Relaxed crystal structures

Ni2In4O9 (Cmcm), relaxed in r2SCAN+U:
{"group": "Cmcm", "cell": {"a": 10.508, "b": 5.79, "c": 11.69}, "sites": [["In", "4a", 0, 0, 0], ["In", "8e", 0.3317, 0, 0], ["In", "4c", 0, 0.3166, 0.25], ["Ni", "8g", 0.3278, 0.3385, 0.25], ["O", "4c", 0, 0.9474, 0.25], ["O", "8g", 0.1699, 0.4982, 0.25], ["O", "8f", 0, 0.3284, 0.0727], ["O", "16h", 0.3289, 0.3409, 0.0888]]}

Rb2Ni2O5 (C2), relaxed in r2SCAN+U:
{"group": "C2", "cell": {"a": 10.033, "b": 5.78, "c": 6.153, "beta": 120.95}, "sites": [["Rb", "2a", 0, 0, 0], ["Rb", "2b", 0, 0.4979, 0.5], ["Ni", "4c", 0.2106, 0.4991, 0.1378], ["O", "2a", 0, 0.5008, 0], ["O", "4c", 0.1904, 0.9153, 0.5514], ["O", "4c", 0.2335, 0.2525, 0.9547]]}

Ni4Fe2O11 (R3m), relaxed in r2SCAN+U:
{"group": "R3m", "cell": {"a": 5.569, "c": 20.415}, "sites": [["Ni", "9b", 0.4992, 0.5008, 0], ["Ni", "3a", 0, 0, 0.2229], ["Fe", "3a", 0, 0, 0.096], ["Fe", "3a", 0, 0, 0.5175], ["O", "9b", 0.8251, 0.1749, 0.0473], ["O", "9b", 0.1481, 0.8519, 0.1653], ["O", "9b", 0.8511, 0.1489, 0.2806], ["O", "3a", 0, 0, 0.3803], ["O", "3a", 0, 0, 0.6181]]}

Ni3Fe2GeO11 (R3m), relaxed in r2SCAN+U:
{"group": "R3m", "cell": {"a": 5.61, "c": 20.497}, "sites": [["Ni", "9b", 0.5004, 0.4996, 0], ["Ge", "3a", 0, 0, 0.2202], ["Fe", "3a", 0, 0, 0.0916], ["Fe", "3a", 0, 0, 0.4843], ["O", "9b", 0.8238, 0.1762, 0.0477], ["O", "9b", 0.1477, 0.8523, 0.1635], ["O", "9b", 0.8509, 0.1491, 0.2816], ["O", "3a", 0, 0, 0.3819], ["O", "3a", 0, 0, 0.6203]]}

Ba2Ni2O5 (R-3m), relaxed in r2SCAN+U:
{"group": "R-3m", "cell": {"a": 5.707, "c": 15.293}, "sites": [["Ba", "3a", 0, 0, 0], ["Ba", "3b", 0, 0, 0.5], ["Ni", "6c", 0, 0, 0.2226], ["O", "6c", 0, 0, 0.336], ["O", "9d", 0.5, 0, 0.5]]}

Ba2Ni2O5 (R-3m), relaxed in HSE06:
{"group": "R-3m", "cell": {"a": 5.721, "c": 15.25}, "sites": [["Ba", "3a", 0, 0, 0], ["Ba", "3b", 0, 0, 0.5], ["Ni", "6c", 0, 0, 0.2223], ["O", "6c", 0, 0, 0.3351], ["O", "9d", 0.5, 0, 0.5]]}

Ba2Ni2O5 (Aea2), relaxed in r2SCAN+U:
{"group": "Aea2", "cell": {"a": 9.252, "b": 13.855, "c": 5.231}, "sites": [["Ba", "8b", 0.9703, 0.1399, 0.464], ["Ni", "8b", 0.1556, 0.058, 0.9635], ["O", "4a", 0, 0, 0.1214], ["O", "8b", 0.3225, 0.0161, 0.1282], ["O", "8b", 0.0981, 0.1821, 0.9677]]}

Ni2HfO5 (R32), relaxed in r2SCAN+U:
{"group": "R32", "cell": {"a": 5.463, "c": 13.487}, "sites": [["Hf", "3a", 0, 0, 0], ["Ni", "6c", 0, 0, 0.2755], ["O", "6c", 0, 0, 0.148], ["O", "9d", 0.372, 0, 0]]}

Ba2Ni2O5 (R32), relaxed in r2SCAN+U:
{"group": "R32", "cell": {"a": 5.237, "c": 21.119}, "sites": [["Ba", "6c", 0, 0, 0.0968], ["Ni", "6c", 0, 0, 0.3052], ["O", "6c", 0, 0, 0.2194], ["O", "9d", 0.3354, 0, 0]]}

Ra2Ni2O5 (R32), relaxed in r2SCAN+U:
{"group": "R32", "cell": {"a": 5.29, "c": 21.714}, "sites": [["Ra", "6c", 0, 0, 0.097], ["Ni", "6c", 0, 0, 0.3058], ["O", "6c", 0, 0, 0.2221], ["O", "9d", 0.3414, 0, 0]]}

Ba2Ni2O5 (R32), relaxed in HSE06:
{"group": "R32", "cell": {"a": 5.264, "c": 20.943}, "sites": [["Ba", "6c", 0, 0, 0.0965], ["Ni", "6c", 0, 0, 0.3052], ["O", "6c", 0, 0, 0.2193], ["O", "9d", 0.3383, 0, 0]]}
